Relaxed structures: Fm-3m Ir(111) on Fm-3m LiF(100)

6 cells of Ir(111) on 5 of LiF(100), with [10-1] along [011]; the film is strained by +3.5% and −0.4% in the plane and −0.7% along its normal. The learned potential PET-MAD placed the film on the substrate, for up to three pairs of terminations. DFT then relaxed up to 6 Å on each side of the interface, with the rest of the substrate held and the rest of the film rigid, and the same atoms of each slab alone.

The interface (F45Ir36Li45), relaxed in r2SCAN+rVV10:
126
Lattice="2.8046 0 0 0 14.0232 0 0 0 43.2" pbc="T T F"
F 1.407 1.402 6.746
F 1.407 4.207 6.746
F 1.407 7.011 6.746
F 1.407 9.816 6.746
F 1.407 12.62 6.746
Li 0.002 2.803 6.829
Li 0.002 5.607 6.829
Li 0.002 8.412 6.829
Li 0.002 11.217 6.829
Li 0.002 14.021 6.829
F 0.003 -0.001 8.773
Li 1.407 1.404 8.762
F 0.003 2.804 8.773
Li 1.407 4.209 8.762
F 0.003 5.609 8.773
Li 1.407 7.013 8.762
F 0.003 8.413 8.773
Li 1.407 9.818 8.762
F 0.003 11.218 8.773
Li 1.407 12.623 8.762
Li 0 0 10.762
F 1.402 1.402 10.762
Li 0 2.805 10.762
F 1.402 4.207 10.762
Li 0 5.609 10.762
F 1.402 7.012 10.762
Li 0 8.414 10.762
F 1.402 9.816 10.762
Li 0 11.219 10.762
F 1.402 12.621 10.762
F 0 0 12.745
Li 1.402 1.402 12.745
F 0 2.805 12.745
Li 1.402 4.207 12.745
F 0 5.609 12.745
Li 1.402 7.012 12.745
F 0 8.414 12.745
Li 1.402 9.816 12.745
F 0 11.219 12.745
Li 1.402 12.621 12.745
Li 0 0 14.728
F 1.402 1.402 14.728
Li 0 2.805 14.728
F 1.402 4.207 14.728
Li 0 5.609 14.728
F 1.402 7.012 14.728
Li 0 8.414 14.728
F 1.402 9.816 14.728
Li 0 11.219 14.728
F 1.402 12.621 14.728
F 0 0 16.712
Li 1.402 1.402 16.712
F 0 2.805 16.712
Li 1.402 4.207 16.712
F 0 5.609 16.712
Li 1.402 7.012 16.712
F 0 8.414 16.712
Li 1.402 9.816 16.712
F 0 11.219 16.712
Li 1.402 12.621 16.712
Li 2.803 -0.001 18.696
F 1.402 1.399 18.698
Li 2.804 2.802 18.696
F 1.402 4.204 18.696
Li 2.804 5.609 18.695
F 1.403 7.014 18.696
Li 2.803 8.417 18.696
F 1.402 9.821 18.698
Li 2.804 11.22 18.697
F 1.402 12.622 18.7
Li 1.395 1.396 20.689
F 2.803 2.794 20.682
Li 1.402 4.203 20.682
F 0.002 5.608 20.672
Li 1.402 7.014 20.682
F 2.804 8.425 20.679
Li 1.398 9.823 20.688
F 0 11.226 20.688
Li 1.404 12.623 20.691
F 2.804 14.021 20.69
Li 0.016 2.804 22.647
Li 2.787 5.609 22.634
Li 0.017 8.418 22.642
Li 2.799 0.001 22.665
F 1.376 1.39 22.697
F 1.414 4.197 22.659
F 1.407 7.017 22.654
F 1.382 9.834 22.685
Li 2.797 11.225 22.66
F 1.428 12.626 22.698
Ir 0.771 1.024 25.647
Ir 2.154 12.697 25.642
Ir 2.159 3.365 25.677
Ir 0.765 5.692 25.691
Ir 2.16 8.017 25.684
Ir 0.769 10.349 25.655
Ir 2.171 1.778 27.805
Ir 0.757 4.114 27.827
Ir 2.169 6.449 27.835
Ir 0.756 8.787 27.822
Ir 2.171 11.125 27.799
Ir 0.754 13.465 27.791
Ir 2.163 0.205 29.986
Ir 0.763 2.54 29.995
Ir 2.163 4.88 30.005
Ir 0.763 7.222 30.004
Ir 2.162 9.561 29.996
Ir 0.763 11.896 29.986
Ir 0.762 0.959 32.209
Ir 2.164 3.296 32.209
Ir 0.762 5.633 32.209
Ir 2.164 7.97 32.209
Ir 0.762 10.307 32.209
Ir 2.164 12.645 32.209
Ir 2.165 1.72 34.395
Ir 0.763 4.058 34.395
Ir 2.165 6.395 34.395
Ir 0.763 8.732 34.395
Ir 2.165 11.069 34.395
Ir 0.763 13.406 34.395
Ir 2.165 0.142 36.532
Ir 0.762 2.479 36.532
Ir 2.165 4.816 36.532
Ir 0.762 7.154 36.532
Ir 2.165 9.491 36.532
Ir 0.762 11.828 36.532

The strained slab of Fm-3m Ir(111) alone (Ir36), relaxed in r2SCAN+rVV10:
36
Lattice="2.8046 0 0 0 14.0232 0 0 0 24" pbc="T T F"
Ir 0.759 1.022 6.571
Ir 2.161 3.359 6.571
Ir 0.759 5.696 6.571
Ir 2.161 8.033 6.571
Ir 0.759 10.37 6.571
Ir 2.161 12.708 6.571
Ir 2.162 1.784 8.715
Ir 0.759 4.121 8.715
Ir 2.161 6.458 8.715
Ir 0.759 8.796 8.715
Ir 2.161 11.133 8.715
Ir 0.759 13.47 8.715
Ir 2.161 0.22 10.903
Ir 0.758 2.558 10.903
Ir 2.161 4.895 10.903
Ir 0.758 7.232 10.903
Ir 2.161 9.569 10.903
Ir 0.758 11.906 10.903
Ir 0.758 0.972 13.113
Ir 2.16 3.309 13.113
Ir 0.758 5.646 13.113
Ir 2.16 7.984 13.113
Ir 0.758 10.321 13.113
Ir 2.16 12.658 13.113
Ir 2.161 1.734 15.298
Ir 0.759 4.071 15.298
Ir 2.161 6.408 15.298
Ir 0.759 8.745 15.298
Ir 2.161 11.083 15.298
Ir 0.759 13.42 15.298
Ir 2.16 0.155 17.436
Ir 0.758 2.493 17.436
Ir 2.16 4.83 17.436
Ir 0.758 7.167 17.436
Ir 2.16 9.504 17.436
Ir 0.758 11.841 17.436
